Relaxed structures from a DFT study of interstitial H in amorphous In-Ga-Zn oxide (In:Ga:Zn = 4:2:3)

They can include metastable forms and reference structures, such as a clean host or a free molecule. Learned potentials proposed many of the starting structures, and made any amorphous part.

A periodic cell (Ga16HIn32O96Zn24, charge +1), relaxed in r2SCAN:
169
Lattice="13.0016 0 0 0 13.0016 0 0 0 13.0016" pbc="T T T"
O 7.831 8.652 0.205
In 5.174 1.892 0.306
In 7.535 10.72 0.272
O 9.64 6.171 0.518
O 1.436 12.513 0.625
Zn 9.63 4.215 0.694
H 0.695 7.391 0.663
O 12.447 1.728 0.816
O 4.535 7.9 0.82
O 3.254 2.437 0.895
O 11.125 11.926 0.913
Ga 2.264 3.951 1.025
O 5.673 5.036 1.075
Ga 4.237 9.689 1.179
O 0.047 7.183 1.441
O 10.659 9.321 1.432
O 5.676 10.788 1.391
Zn 12.689 12.882 1.441
O 2.795 5.617 1.54
Ga 4.463 6.302 1.726
In 8.914 7.712 1.791
O 6.042 1.062 1.935
In 8.086 0.995 2.02
O 8.198 11.719 2.039
Ga 12.551 3.012 2.097
O 11.034 4.058 2.108
O 8.391 3.23 2.172
Ga 12.034 8.436 2.308
O 2.904 10.203 2.301
Zn 5.135 12.411 2.327
Zn 10.009 11.049 2.421
Zn 2.091 11.953 2.352
O 1.081 3.946 2.493
Zn 1.162 6.073 2.629
In 6.828 4.494 2.843
O 7.601 6.475 2.882
O 3.419 0.101 3.09
O 10.723 7.47 3.237
O 8.664 9.276 3.329
O 0.36 12.356 3.346
O 9.604 0.877 3.389
Zn 11.034 5.603 3.351
O 0.038 9.514 3.392
O 4.834 6.398 3.517
Zn 2.013 9.204 3.611
Zn 3.914 1.93 3.682
In 10.077 2.87 3.773
O 5.351 3.222 3.809
O 12.322 2.367 3.852
In 7.288 10.761 3.874
O 1.812 7.367 3.968
O 12.792 5.572 4.228
O 5.665 12.007 4.155
Ga 12.505 11.001 4.332
O 10.683 11.156 4.26
Zn 0.583 0.902 4.558
O 9.871 4.747 4.619
In 6.56 7.194 4.554
O 2.152 2.285 4.707
In 0.79 3.824 4.776
O 6.231 9.235 4.808
In 9.885 8.622 4.888
In 3.386 6.614 5.008
In 3.692 12.189 5.044
O 6.985 4.792 5.093
O 2.95 10.17 5.208
In 9.945 12.949 5.292
O 4.535 1.131 5.51
O 8.008 12.031 5.495
Ga 5.955 3.255 5.559
Zn 6.35 0.143 5.741
O 10.023 2.11 5.799
In 0.137 6.84 5.789
O 8.455 7.139 5.767
O 2.168 5.17 5.871
Ga 8.64 5.237 5.851
O 12.095 0.351 5.985
O 1.86 12.98 6.033
O 4.963 7.284 6.129
O 11.52 8.089 6.097
O 12.947 10.677 6.135
In 4.939 9.563 6.391
O 6.942 1.944 6.534
O 12.897 3.248 6.644
In 2.893 1.764 6.659
O 1.624 7.952 6.669
Ga 1.947 9.781 6.737
O 9.417 9.753 6.661
Ga 11.61 2.007 6.801
O 5.048 11.713 6.811
O 4.881 3.556 7.031
Ga 0.456 12.312 7.097
Zn 3.354 4.651 7.302
Zn 8.537 11.372 7.354
O 9.461 0.08 7.514
O 8.791 4.428 7.463
In 8.763 2.279 7.561
In 8.244 8.216 7.622
In 11.538 9.575 7.592
O 12.91 5.97 7.821
O 6.291 9.019 7.927
O 3.447 9.327 7.889
O 1.525 11.014 8.04
O 2.285 3.141 8.146
Zn 5.378 7.107 8.071
O 12.927 0.349 8.524
O 3.813 0.993 8.464
O 10.713 2.309 8.502
In 0.478 4.068 8.507
O 7.167 6.641 8.462
Ga 4.833 12.465 8.473
In 5.676 2.363 8.633
O 3.791 6.142 8.55
In 1.787 7.268 8.65
O 9.962 8.239 8.844
O 12.812 8.445 9.025
O 11.073 11.042 9.035
O 6.343 0.357 9.059
In 11.437 6.743 9.138
In 10.864 0.194 9.155
O 8.051 10.669 9.214
O 7.596 2.996 9.448
In 8.053 5.122 9.417
Ga 2.661 10.354 9.413
O 4.419 11.152 9.727
Zn 2.873 2.108 9.829
In 6.12 9.834 9.838
O 1.763 5.418 9.908
O 4.365 3.385 10.023
O 10.005 5.484 10.011
Ga 3.594 5.053 10.095
Zn 10.664 3.659 10.173
O 2.303 8.639 10.195
In 9.785 9.895 10.215
Zn 7.596 12.403 10.196
Zn 0.687 12.833 10.229
O 12.55 3.595 10.252
O 9.133 0.523 10.454
O 1.811 11.417 10.686
O 5.48 8.258 10.958
O 11.884 0.511 11.143
O 1.651 1.413 11.085
O 12.272 6.544 11.096
In 0.199 8.52 11.175
In 8.162 2.253 11.411
O 7.212 5.723 11.368
O 6.565 11.25 11.483
O 10.865 8.729 11.584
Zn 0.865 5.594 11.711
O 4.242 5.707 11.678
In 12.912 2.346 11.846
Zn 4.591 11.598 11.757
In 3.547 7.888 11.859
O 9.9 3.239 11.967
Zn 10.6 6.735 12.039
Zn 6.947 7.525 11.988
O 9.531 10.995 12.062
O 6.372 3.075 12.171
Ga 5.849 4.86 12.225
In 10.21 0.044 12.336
O 4.29 0.357 12.292
O 1.565 7.348 12.398
O 3.516 10.089 12.497
Zn 1.679 10.908 12.538
O 12.97 10.008 12.604
O 0.998 3.982 12.697
Zn 2.496 0.877 12.789
Ga 11.139 10.174 12.871
O 8.421 0.856 12.998

A periodic cell (Ga16HIn32O96Zn24, charge +1), relaxed in HSE06:
169
Lattice="13.0016 0 0 0 13.0016 0 0 0 13.0016" pbc="T T T"
O 7.825 8.645 0.229
In 5.163 1.886 0.293
In 7.514 10.7 0.278
O 9.656 6.203 0.556
O 1.447 12.511 0.627
Zn 9.628 4.237 0.693
H 0.681 7.426 0.691
O 12.479 1.752 0.815
O 4.511 7.904 0.818
O 3.255 2.453 0.862
O 11.134 11.94 0.886
Ga 2.252 3.953 1.025
O 5.686 5.054 1.073
Ga 4.214 9.692 1.173
O 10.671 9.339 1.441
O 5.647 10.798 1.355
Zn 12.697 12.898 1.427
O 2.802 5.609 1.543
O 0.057 7.217 1.465
Ga 4.463 6.307 1.717
In 8.896 7.72 1.819
O 6.058 1.053 1.894
In 8.088 1.014 1.998
O 8.186 11.701 2.029
Ga 12.55 3.028 2.102
O 11.031 4.064 2.112
O 8.376 3.25 2.174
Ga 12.024 8.454 2.337
O 2.883 10.199 2.292
Zn 5.16 12.411 2.341
Zn 10.016 11.084 2.401
Zn 2.093 11.963 2.36
O 1.08 3.957 2.5
Zn 1.182 6.088 2.641
In 6.813 4.494 2.847
O 7.593 6.476 2.895
O 3.435 0.087 3.11
O 10.724 7.47 3.248
O 0.356 12.361 3.344
O 9.566 0.907 3.387
Zn 11.052 5.601 3.377
O 8.672 9.258 3.366
O 0.023 9.522 3.427
O 4.838 6.403 3.506
Zn 2.004 9.214 3.622
Zn 3.896 1.923 3.725
In 10.065 2.883 3.762
O 5.349 3.203 3.818
O 12.312 2.392 3.851
In 7.322 10.763 3.897
O 1.835 7.373 3.989
O 10.677 11.227 4.23
O 5.686 11.999 4.165
O 12.812 5.584 4.259
Ga 12.485 11.024 4.341
In 6.555 7.207 4.544
Zn 0.557 0.902 4.563
O 9.872 4.744 4.624
O 2.12 2.272 4.733
In 0.788 3.827 4.789
O 6.235 9.239 4.796
In 9.871 8.566 4.913
In 3.405 6.594 4.997
O 6.979 4.776 5.066
In 3.707 12.18 5.051
O 2.962 10.173 5.21
In 9.94 12.972 5.279
O 4.508 1.119 5.535
O 8.031 12.018 5.495
Ga 5.967 3.242 5.563
Zn 6.36 0.131 5.744
O 10.012 2.113 5.782
Ga 8.62 5.218 5.836
In 0.144 6.847 5.816
O 8.437 7.119 5.783
O 2.21 5.15 5.852
O 12.096 0.381 5.982
O 1.86 12.947 6.044
O 4.97 7.288 6.108
O 11.519 8.071 6.115
O 12.869 10.701 6.149
In 4.987 9.571 6.395
O 6.956 1.919 6.5
O 12.871 3.279 6.647
In 2.861 1.719 6.671
O 1.624 7.946 6.704
O 9.418 9.713 6.664
Ga 11.595 2.025 6.782
Ga 2.019 9.751 6.753
O 5.064 11.712 6.815
O 4.931 3.56 7.054
Ga 0.447 12.285 7.093
Zn 3.371 4.616 7.3
O 8.715 4.389 7.433
Zn 8.575 11.352 7.352
O 9.466 0.079 7.5
In 8.754 2.264 7.544
In 8.25 8.189 7.642
In 11.537 9.57 7.592
O 12.931 5.978 7.848
O 6.317 9.012 7.93
O 3.505 9.341 7.88
Zn 5.376 7.09 8.045
O 1.521 10.968 8.024
O 2.269 3.123 8.125
O 12.914 0.302 8.523
O 3.805 0.984 8.463
O 10.702 2.293 8.477
In 0.478 4.066 8.505
O 3.784 6.125 8.542
O 7.16 6.634 8.479
Ga 4.833 12.467 8.473
In 5.67 2.364 8.65
In 1.767 7.233 8.665
O 9.951 8.238 8.867
O 12.793 8.44 9.041
O 11.043 11.038 9.016
In 10.858 0.195 9.139
O 6.328 0.369 9.064
In 11.432 6.75 9.159
O 8.048 10.664 9.222
In 8.048 5.104 9.397
Ga 2.666 10.349 9.408
O 7.585 2.991 9.454
O 4.426 11.15 9.722
Zn 2.865 2.101 9.821
In 6.119 9.836 9.829
O 1.77 5.405 9.914
O 10.015 5.435 9.876
O 4.349 3.382 10.012
Ga 3.603 5.055 10.094
Zn 10.672 3.648 10.159
O 12.557 3.566 10.235
O 2.313 8.625 10.162
In 9.786 9.902 10.213
Zn 7.593 12.403 10.186
Zn 0.671 12.827 10.236
O 9.128 0.528 10.449
O 1.801 11.404 10.668
O 5.489 8.286 10.975
O 11.868 0.529 11.137
O 1.642 1.409 11.083
O 12.256 6.556 11.115
In 0.209 8.526 11.165
In 8.167 2.266 11.412
O 7.222 5.718 11.365
O 6.576 11.24 11.484
O 10.862 8.75 11.589
Zn 0.868 5.609 11.712
O 4.266 5.714 11.662
In 12.923 2.352 11.843
In 3.552 7.9 11.85
Zn 4.608 11.591 11.765
O 9.87 3.287 11.949
Zn 6.948 7.521 11.988
Zn 10.653 6.823 12.137
O 9.534 10.992 12.057
O 6.365 3.068 12.173
Ga 5.863 4.858 12.225
In 10.204 0.028 12.308
O 4.292 0.355 12.287
O 1.572 7.367 12.376
O 3.507 10.084 12.486
Zn 1.675 10.914 12.527
O 12.966 10.011 12.574
O 0.989 3.993 12.7
Zn 2.5 0.875 12.78
Ga 11.143 10.183 12.873
O 8.467 0.89 12.997

A periodic cell (Ga16HIn32O96Zn24, charge -1), relaxed in r2SCAN:
169
Lattice="13.0016 0 0 0 13.0016 0 0 0 13.0016" pbc="T T T"
O 8.506 1.038 0.075
In 5.147 1.889 0.192
Zn 9.997 4.537 0.268
O 9.587 6.432 0.302
In 7.52 10.634 0.319
O 7.762 8.589 0.39
O 1.381 12.584 0.62
O 12.317 1.754 0.785
O 3.233 2.424 0.797
O 4.465 7.923 0.857
O 11.105 11.947 0.94
Ga 2.177 3.889 1.028
O 5.766 5.082 1.02
Ga 4.206 9.714 1.226
O 2.881 5.535 1.254
O 12.517 7.127 1.346
Zn 1.455 6.921 1.437
O 10.603 9.39 1.534
O 5.679 10.743 1.529
Zn 12.63 12.951 1.456
Ga 4.488 6.277 1.678
O 5.983 1.003 1.803
Ga 12.44 3.067 2.047
O 10.939 4.17 1.958
In 8.839 7.762 1.96
In 8.025 0.976 2.085
O 8.147 11.73 2.056
O 2.843 10.335 2.257
Zn 5.046 12.432 2.326
Zn 2.003 12.057 2.373
O 1.059 3.783 2.474
Ga 11.915 8.422 2.457
Zn 9.955 11.114 2.483
O 8.172 3.069 2.575
In 6.711 4.506 2.917
O 7.579 6.457 2.983
O 3.358 0.14 3.123
O 2.153 7.464 3.205
Zn 11.065 5.63 3.329
O 9.659 0.805 3.353
O 10.555 7.494 3.371
O 8.562 9.323 3.434
O 0.268 12.367 3.367
O 4.859 6.208 3.467
O 0 9.467 3.499
Zn 1.985 9.291 3.596
Zn 3.811 1.941 3.76
O 12.178 2.453 3.814
In 9.958 2.883 3.763
O 5.244 3.199 3.878
In 7.136 10.75 3.854
O 5.58 12.058 4.165
O 12.729 5.65 4.317
O 10.641 11.134 4.332
Ga 12.457 10.989 4.38
Zn 0.456 0.959 4.55
O 9.869 4.781 4.614
In 6.468 7.169 4.62
O 2.033 2.275 4.734
In 0.769 3.91 4.653
In 3.2 6.639 4.737
O 6.072 9.221 4.805
In 9.705 8.647 5.027
O 6.916 4.798 5.137
In 3.623 12.169 5.074
O 2.87 10.165 5.205
In 9.887 12.945 5.287
O 7.934 12.023 5.463
O 4.439 1.108 5.577
Ga 5.933 3.241 5.597
Zn 6.284 0.139 5.731
O 2.206 5.145 5.739
O 9.964 2.098 5.774
Ga 8.603 5.239 5.834
In 12.845 6.785 5.949
O 8.355 7.133 5.871
O 12.068 0.386 5.996
O 4.755 7.245 6.017
O 1.784 12.967 6.001
O 11.426 8.217 6.129
O 12.926 10.677 6.189
O 1.525 7.901 6.392
O 6.905 1.881 6.483
In 4.828 9.481 6.455
O 12.857 3.31 6.612
In 2.78 1.721 6.679
Ga 11.563 2.064 6.746
Ga 1.781 9.752 6.678
O 9.244 9.718 6.793
O 4.939 11.626 6.833
O 4.927 3.567 7.109
Ga 0.438 12.314 7.119
Zn 3.367 4.639 7.155
Zn 8.37 11.381 7.332
O 8.755 4.308 7.379
O 9.41 0.053 7.486
In 8.702 2.196 7.537
In 11.431 9.579 7.718
O 12.95 6.024 7.928
Zn 5.343 6.971 7.896
In 8.206 8.139 7.893
O 3.229 9.119 7.869
O 6.154 8.875 8.005
O 1.635 11.067 7.994
O 2.294 3.157 8.117
O 7.083 6.418 8.292
O 3.695 0.919 8.478
O 10.688 2.234 8.46
In 0.51 4.094 8.476
O 3.751 6.085 8.466
In 1.862 7.324 8.533
Ga 4.74 12.392 8.498
O 12.867 0.244 8.578
In 5.602 2.328 8.696
O 10.123 8.227 8.816
O 12.933 8.503 9.027
O 6.213 0.346 9.088
O 7.905 10.834 9.138
In 10.784 0.13 9.156
O 10.942 11.002 9.176
In 8.093 5.033 9.319
O 7.579 2.92 9.421
In 11.514 6.794 9.361
Ga 2.618 10.279 9.41
O 10.082 5.373 9.71
O 4.354 11.045 9.726
Zn 2.788 2.06 9.828
Zn 10.707 3.598 9.949
O 1.804 5.425 9.928
Ga 3.618 5.038 10.045
In 6.273 9.647 9.988
O 4.282 3.325 10.075
O 12.586 3.566 10.191
O 2.349 8.555 10.237
Zn 7.513 12.426 10.203
In 9.588 9.799 10.325
Zn 0.575 12.699 10.3
O 7.966 8.447 10.432
O 9.065 0.537 10.486
O 1.519 11.117 10.707
H 5.136 8.463 10.878
O 1.55 1.326 11.052
O 11.811 0.47 11.152
O 12.406 6.653 11.234
In 0.344 8.689 11.211
O 7.476 5.541 11.341
In 8.212 2.326 11.426
O 4.468 5.823 11.481
O 6.534 11.217 11.544
O 11.035 8.87 11.643
Zn 0.961 5.605 11.704
Zn 4.596 11.592 11.704
In 12.823 2.327 11.811
O 10.033 3.281 11.826
In 3.62 7.883 11.863
Zn 8.143 7.271 11.978
O 4.232 0.372 12.149
O 6.376 3.093 12.121
Ga 5.985 4.931 12.185
O 9.463 10.979 12.157
In 10.139 0.016 12.357
O 1.704 7.35 12.499
O 3.54 10.123 12.519
Zn 2.46 0.899 12.747
O 0.909 3.968 12.684
Zn 1.709 10.917 12.655
Zn 11.304 7.155 12.759
O 0.055 9.952 12.877
Ga 11.194 10.225 12.974

A periodic cell (Ga16HIn32O96Zn24, charge -1), relaxed in HSE06:
169
Lattice="13.0016 0 0 0 13.0016 0 0 0 13.0016" pbc="T T T"
O 8.541 1.045 0.07
In 5.145 1.886 0.198
Zn 9.963 4.521 0.308
O 9.567 6.424 0.334
In 7.506 10.63 0.324
O 7.769 8.598 0.414
O 1.404 12.586 0.625
O 12.339 1.773 0.787
O 3.241 2.439 0.778
O 4.446 7.924 0.847
O 11.121 11.956 0.907
Ga 2.175 3.888 1.039
O 5.78 5.085 1.013
Ga 4.198 9.717 1.22
O 2.883 5.531 1.27
O 12.537 7.179 1.338
Zn 1.468 6.925 1.443
Zn 12.648 12.956 1.432
O 10.621 9.414 1.538
O 5.667 10.745 1.509
Ga 4.499 6.274 1.652
O 6.006 0.996 1.782
O 10.948 4.173 1.975
In 8.828 7.761 1.975
In 8.034 0.991 2.063
Ga 12.446 3.073 2.058
O 8.145 11.718 2.054
O 2.839 10.319 2.259
Zn 5.077 12.43 2.343
Zn 2.021 12.053 2.373
O 1.068 3.775 2.494
Ga 11.907 8.435 2.47
Zn 9.973 11.15 2.457
O 8.176 3.085 2.56
In 6.71 4.505 2.921
O 7.576 6.457 2.992
O 3.378 0.121 3.145
O 2.151 7.456 3.235
O 9.626 0.826 3.36
Zn 11.065 5.623 3.37
O 4.879 6.211 3.439
O 10.554 7.49 3.365
O 0.281 12.372 3.361
O 8.561 9.297 3.466
O 12.998 9.477 3.502
Zn 1.986 9.286 3.606
Zn 3.801 1.932 3.792
O 12.172 2.462 3.816
In 9.952 2.885 3.765
O 5.246 3.189 3.88
In 7.168 10.748 3.885
O 5.6 12.042 4.176
O 10.65 11.186 4.302
O 12.721 5.636 4.373
Ga 12.457 11.003 4.376
Zn 0.447 0.955 4.552
O 9.848 4.767 4.623
In 6.469 7.188 4.605
In 0.769 3.902 4.673
In 3.236 6.589 4.701
O 2.016 2.261 4.762
O 6.079 9.227 4.818
In 9.698 8.603 5.04
O 6.905 4.789 5.125
In 3.638 12.161 5.083
O 2.867 10.166 5.218
In 9.888 12.955 5.277
O 7.955 12.018 5.467
O 4.43 1.098 5.593
Ga 5.937 3.233 5.595
Zn 6.296 0.136 5.726
O 2.244 5.126 5.715
O 9.971 2.092 5.772
Ga 8.579 5.226 5.833
O 8.342 7.117 5.875
O 12.074 0.389 5.989
In 12.842 6.784 5.984
O 4.758 7.243 5.99
O 1.801 12.943 6.033
O 11.418 8.204 6.14
O 12.906 10.678 6.179
O 6.925 1.876 6.454
O 1.489 7.905 6.467
In 4.836 9.481 6.462
O 12.85 3.302 6.625
In 2.773 1.696 6.692
Ga 1.787 9.746 6.689
Ga 11.562 2.052 6.753
O 9.242 9.687 6.789
O 4.941 11.623 6.833
O 4.942 3.556 7.112
Ga 0.424 12.295 7.11
Zn 3.373 4.629 7.166
Zn 8.406 11.367 7.334
O 8.708 4.29 7.372
O 9.423 0.053 7.477
In 8.704 2.192 7.524
In 11.417 9.554 7.732
O 12.929 6.006 7.943
Zn 5.349 6.965 7.873
In 8.2 8.129 7.891
O 3.246 9.138 7.871
O 6.164 8.868 7.998
O 1.57 11.018 8.014
O 2.282 3.153 8.104
O 7.087 6.421 8.309
O 3.703 0.921 8.484
O 10.677 2.223 8.456
In 0.503 4.088 8.476
O 3.747 6.096 8.46
Ga 4.759 12.405 8.49
O 12.838 0.231 8.558
In 1.858 7.341 8.556
In 5.608 2.341 8.701
O 10.103 8.21 8.822
O 6.22 0.367 9.076
O 12.894 8.467 9.062
O 7.904 10.828 9.136
In 10.774 0.12 9.153
O 10.913 10.985 9.163
In 8.085 5.025 9.317
O 7.576 2.92 9.426
In 11.491 6.774 9.369
Ga 2.634 10.313 9.409
O 10.075 5.346 9.656
O 4.402 11.039 9.698
Zn 2.805 2.082 9.822
O 1.812 5.443 9.921
Zn 10.706 3.584 9.961
Ga 3.627 5.064 10.043
In 6.275 9.648 9.976
O 4.291 3.353 10.051
O 12.588 3.567 10.192
O 2.309 8.604 10.239
Zn 7.507 12.417 10.194
In 9.578 9.786 10.328
Zn 0.598 12.769 10.273
O 9.059 0.533 10.485
O 7.951 8.463 10.453
O 1.709 11.317 10.693
H 5.103 8.465 10.844
O 11.805 0.501 11.141
O 1.556 1.389 11.058
O 12.37 6.618 11.248
In 0.312 8.606 11.221
O 7.461 5.548 11.331
In 8.206 2.319 11.425
O 4.468 5.832 11.485
O 6.537 11.204 11.547
Zn 0.951 5.586 11.69
O 10.988 8.833 11.662
Zn 4.588 11.59 11.683
In 12.831 2.345 11.82
O 9.988 3.308 11.825
In 3.608 7.908 11.856
Zn 8.125 7.276 11.993
O 6.372 3.083 12.127
O 9.472 10.98 12.146
O 4.251 0.372 12.159
Ga 5.984 4.924 12.178
In 10.144 0.007 12.334
O 1.706 7.337 12.481
O 3.54 10.115 12.516
Zn 1.711 10.945 12.6
Zn 2.474 0.898 12.729
O 0.898 3.978 12.709
O 0.037 10.005 12.728
Zn 11.279 7.144 12.786
Ga 11.181 10.218 12.951

A periodic cell (Ga16HIn32O96Zn24, charge -1), relaxed in r2SCAN:
169
Lattice="13.0016 0 0 0 13.0016 0 0 0 13.0016" pbc="T T T"
O 8.575 1.095 0.089
In 5.116 1.923 0.097
Zn 10.017 4.541 0.275
O 9.562 6.426 0.315
In 7.492 10.663 0.311
O 7.76 8.618 0.382
O 1.4 12.57 0.671
O 12.326 1.752 0.811
O 3.23 2.448 0.78
O 4.443 7.943 0.833
O 11.117 11.941 0.94
Ga 2.159 3.905 1.047
O 5.759 5.098 0.998
Ga 4.214 9.738 1.221
O 2.873 5.548 1.253
O 12.527 7.164 1.323
Zn 1.459 6.941 1.424
O 10.616 9.398 1.527
Zn 12.633 12.949 1.473
O 5.977 0.92 1.615
O 5.693 10.737 1.596
Ga 4.486 6.295 1.652
O 10.945 4.176 1.969
In 8.834 7.784 1.954
O 8.149 11.749 2.041
In 8.002 0.986 2.066
Ga 12.446 3.07 2.069
O 2.86 10.342 2.274
Zn 5.02 12.457 2.346
Zn 2.006 12.047 2.426
O 1.08 3.751 2.514
Ga 11.913 8.425 2.464
Zn 9.948 11.116 2.473
O 8.141 3.063 2.588
In 6.699 4.526 2.9
O 7.573 6.478 2.962
O 3.35 0.167 3.16
O 2.149 7.485 3.191
Zn 11.059 5.634 3.347
O 9.625 0.81 3.361
O 4.867 6.215 3.439
O 10.553 7.501 3.37
O 8.556 9.341 3.432
O 0.264 12.372 3.385
O 0.003 9.48 3.488
Zn 1.989 9.306 3.61
O 12.164 2.458 3.83
In 9.945 2.88 3.768
In 7.113 10.769 3.828
Zn 3.775 1.967 3.858
O 5.256 3.175 3.885
O 5.592 12.129 4.17
O 12.723 5.642 4.336
O 10.629 11.13 4.324
Ga 12.444 10.99 4.381
Zn 0.441 0.961 4.568
O 9.858 4.781 4.611
In 6.471 7.192 4.603
In 0.769 3.905 4.685
In 3.211 6.649 4.703
O 2.003 2.249 4.785
O 6.046 9.243 4.778
In 9.71 8.672 5.024
O 6.921 4.83 5.103
In 3.627 12.199 5.11
O 2.859 10.187 5.219
In 9.878 12.945 5.287
O 7.932 12.016 5.465
Ga 5.961 3.277 5.596
Zn 6.301 0.169 5.73
O 4.405 1.141 5.674
O 2.236 5.153 5.691
O 9.982 2.099 5.782
Ga 8.598 5.262 5.825
O 8.354 7.156 5.856
O 12.058 0.367 5.995
In 12.851 6.773 5.972
O 4.756 7.254 6.002
O 11.418 8.198 6.139
O 1.783 12.943 6.059
O 12.9 10.665 6.183
O 1.523 7.902 6.412
O 6.925 1.898 6.458
In 4.825 9.482 6.45
O 12.901 3.263 6.651
Ga 1.769 9.747 6.686
In 2.708 1.706 6.778
Ga 11.577 2.049 6.764
O 9.255 9.729 6.803
O 4.955 11.628 6.815
O 5.054 3.696 7.142
Zn 3.417 4.668 7.102
Ga 0.402 12.292 7.128
Zn 8.364 11.388 7.335
O 8.744 4.316 7.362
O 9.411 0.055 7.49
In 8.713 2.203 7.533
In 11.425 9.566 7.726
O 12.97 5.989 7.935
Zn 5.34 6.976 7.891
In 8.204 8.15 7.887
O 3.234 9.145 7.876
O 6.158 8.887 7.996
O 1.533 11.008 8.033
O 2.406 3.26 8.083
O 7.084 6.432 8.27
O 3.694 0.898 8.545
O 10.687 2.231 8.467
In 0.594 4.065 8.512
O 3.749 6.101 8.472
Ga 4.79 12.41 8.468
O 12.851 0.269 8.566
In 1.874 7.34 8.553
In 5.627 2.366 8.661
O 10.115 8.217 8.827
O 6.254 0.382 9.038
O 12.916 8.466 9.042
O 7.9 10.86 9.149
In 10.776 0.124 9.167
O 10.947 10.993 9.185
In 8.075 5.042 9.301
In 11.511 6.76 9.341
O 7.608 2.929 9.424
Ga 2.635 10.336 9.408
O 10.058 5.375 9.704
O 4.421 11.045 9.679
Zn 10.712 3.614 9.908
Ga 3.615 4.995 10.022
O 1.817 5.446 9.955
In 6.259 9.683 9.98
O 4.35 3.307 10.122
Zn 3.143 1.751 10.227
O 12.582 3.628 10.2
Zn 7.508 12.453 10.211
O 2.312 8.641 10.254
In 9.581 9.797 10.325
Zn 0.612 12.817 10.288
O 7.94 8.475 10.436
O 9.067 0.545 10.497
O 1.795 11.412 10.703
H 5.116 8.478 10.862
O 11.809 0.494 11.147
O 1.502 1.424 11.129
O 12.373 6.617 11.242
In 0.307 8.61 11.22
O 7.472 5.569 11.322
In 8.261 2.353 11.428
O 4.457 5.819 11.459
O 6.483 11.292 11.561
Zn 4.518 11.698 11.625
Zn 0.943 5.582 11.705
O 10.997 8.841 11.663
O 4.119 0.573 11.839
In 12.744 2.387 11.83
O 10.105 3.289 11.828
In 3.617 7.895 11.837
Zn 8.129 7.291 11.976
O 6.43 3.121 12.136
Ga 5.984 4.95 12.161
O 9.46 10.99 12.151
In 10.156 0.018 12.364
O 1.702 7.351 12.48
O 3.577 10.198 12.524
Zn 1.727 10.961 12.597
O 0.049 10.04 12.719
Zn 2.373 0.944 12.824
O 0.838 4.001 12.758
Zn 11.272 7.139 12.765
Ga 11.185 10.229 12.954
